Relaxed structures from a DFT study of the aqueous cleavage of the Ge-H bond of GeH(GeH3)(OH)-H (a cluster model of germanium) by OH⁻; 3 further explicit waters

They can include metastable forms and fragments. Learned potentials proposed many of the starting structures.

The reactants' complex (2 Ge, 13 H and 5 O atoms, charge -1, singlet), relaxed in B3LYP-D4 in a continuum of water:
20
pbc="F F F"
O -0.431 0.057 0.884
Ge -1.646 -0.838 -0.061
Ge -0.976 -0.877 -2.411
H -3.033 -0.158 0.1
O 0.77 1.886 -0.535
O 1.696 -1.352 1.365
O -1.245 1.327 3.013
O 3.03 0.222 -0.531
H 0.328 1.887 -1.397
H -1.763 -2.288 0.487
H -0.873 0.558 -2.978
H 0.41 -1.539 -2.578
H -1.979 -1.655 -3.294
H 0.266 1.187 0.011
H 0.844 -0.81 1.214
H 1.955 -1.169 2.28
H -0.946 0.839 2.175
H -1.383 2.242 2.729
H 2.298 0.873 -0.626
H 2.678 -0.394 0.151

The products' complex (2 Ge, 13 H and 5 O atoms, charge -1, singlet), relaxed in B3LYP-D4 in a continuum of water:
20
pbc="F F F"
O -1.189 0.614 1.238
Ge -1.146 -0.469 -0.272
Ge -0.742 -2.758 0.491
H 1.674 0.039 2.63
O 0.114 0.095 -1.349
O 0.17 2.598 -1.993
O -1.197 3.263 0.355
O 2.418 -1.1 -1.006
H -0.395 0.481 1.779
H -2.565 -0.195 -0.83
H -1.735 -3.163 1.602
H -0.893 -3.755 -0.677
H 0.691 -2.886 1.049
H -0.706 3.131 -0.489
H 0.161 1.604 -1.748
H 1.102 2.86 -1.953
H -1.222 2.356 0.739
H 1.698 -0.265 1.932
H 1.521 -0.643 -1.127
H 2.241 -1.809 -0.37

An intermediate (2 Ge, 13 H and 5 O atoms, charge -1, singlet), relaxed in B3LYP-D4 in a continuum of water:
20
pbc="F F F"
O 0.578 1.316 2.017
Ge 1.299 -0.129 0.744
Ge 0.723 1.233 -1.199
H 0.308 -1.077 1.441
O 1.815 -1.746 -0.405
O -2.571 -1.079 -0.018
O -0.505 -2.192 -1.579
O -1.995 1.246 1.471
H 0.982 2.177 1.833
H 2.728 -0.002 1.316
H 1.155 2.704 -0.984
H 1.411 0.734 -2.493
H -0.797 1.25 -1.47
H 2.489 -1.501 -1.057
H -2.282 -0.279 0.477
H -1.788 -1.391 -0.524
H -0.49 -1.712 -2.42
H 0.41 -2.04 -1.179
H -2.456 1.17 2.32
H -1.016 1.318 1.71

An intermediate (2 Ge, 13 H and 5 O atoms, charge -1, singlet), relaxed in B3LYP-D4 in a continuum of water:
20
pbc="F F F"
O -0.447 -1.635 0.439
Ge 0.255 -0.495 1.68
Ge 2.689 -0.528 1.524
H 0.128 1.687 -1.086
O -0.409 1.144 1.3
O -2.242 1.466 -1.808
O 0.723 -0.61 -1.845
O -3.011 -0.834 -0.385
H -0.027 -1.423 -0.432
H -0.404 -0.906 3.007
H 3.119 -0.138 0.098
H 3.216 -1.94 1.844
H 3.29 0.475 2.528
H -0.173 1.397 0.352
H -1.28 1.587 -1.518
H -2.781 -0.014 -0.878
H 0.508 0.338 -1.562
H 1.683 -0.681 -1.723
H -2.692 2.263 -1.488
H -2.146 -1.154 -0.046
